Relaxed crystal structures

Na2LiFeF6 (P21/c), relaxed in r2SCAN+U:
{"group": "P2_1/n", "cell": {"a": 5.311, "b": 5.5, "c": 7.606, "beta": 89.53}, "sites": [["Na", "4e", 0.4836, 0.0579, 0.2486], ["Li", "2d", 0, 0, 0.5], ["Fe", "2a", 0, 0, 0], ["F", "4e", -0.0989, -0.0326, 0.2446], ["F", "4e", 0.2945, -0.1965, 0.0493], ["F", "4e", 0.192, 0.2907, 0.0534]]}

FeAlF6 (Imma), relaxed in r2SCAN+U:
{"group": "Imma", "cell": {"a": 6.912, "b": 7.225, "c": 9.997}, "sites": [["Fe", "4a", 0, 0, 0], ["Al", "4c", 0.25, 0.25, 0.25], ["F", "4e", 0, 0.25, 0.931], ["F", "4e", 0, 0.25, 0.3021], ["F", "16j", 0.1966, 0.0732, 0.1278]]}

FeAlN2F6 (Ima2), relaxed in r2SCAN+U:
{"group": "Ima2", "cell": {"a": 7.272, "b": 10.064, "c": 6.939}, "sites": [["Fe", "4a", 0, 0, 0], ["Al", "4b", 0.25, 0.2505, 0.2483], ["F", "4b", 0.25, 0.9348, -0.0034], ["F", "4b", 0.25, 0.3022, -0.002], ["F", "8c", 0.0737, 0.1297, 0.1922], ["F", "8c", 0.0751, 0.1274, 0.8037], ["N", "4b", 0.25, 0.6569, 0.0708], ["N", "4b", 0.25, 0.5953, 0.941]]}

Ar2FeScF6 (Fm-3m), relaxed in r2SCAN+U:
{"group": "Fm-3m", "cell": {"a": 8.118}, "sites": [["Ar", "8c", 0.25, 0.25, 0.25], ["Sc", "4a", 0, 0, 0], ["Fe", "4b", 0.5, 0.5, 0.5], ["F", "24e", 0.2555, 0, 0]]}

FeGaN2F6 (Ima2), relaxed in r2SCAN+U:
{"group": "Ima2", "cell": {"a": 7.321, "b": 10.258, "c": 7.179}, "sites": [["Fe", "4a", 0, 0, 0], ["Ga", "4b", 0.25, 0.2502, 0.2491], ["F", "4b", 0.25, 0.9395, -0.0032], ["F", "4b", 0.25, 0.3097, -0.0012], ["F", "8c", 0.0672, 0.1275, 0.1874], ["F", "8c", 0.0682, 0.1259, 0.8094], ["N", "4b", 0.25, 0.6578, 0.0639], ["N", "4b", 0.25, 0.5966, 0.9392]]}
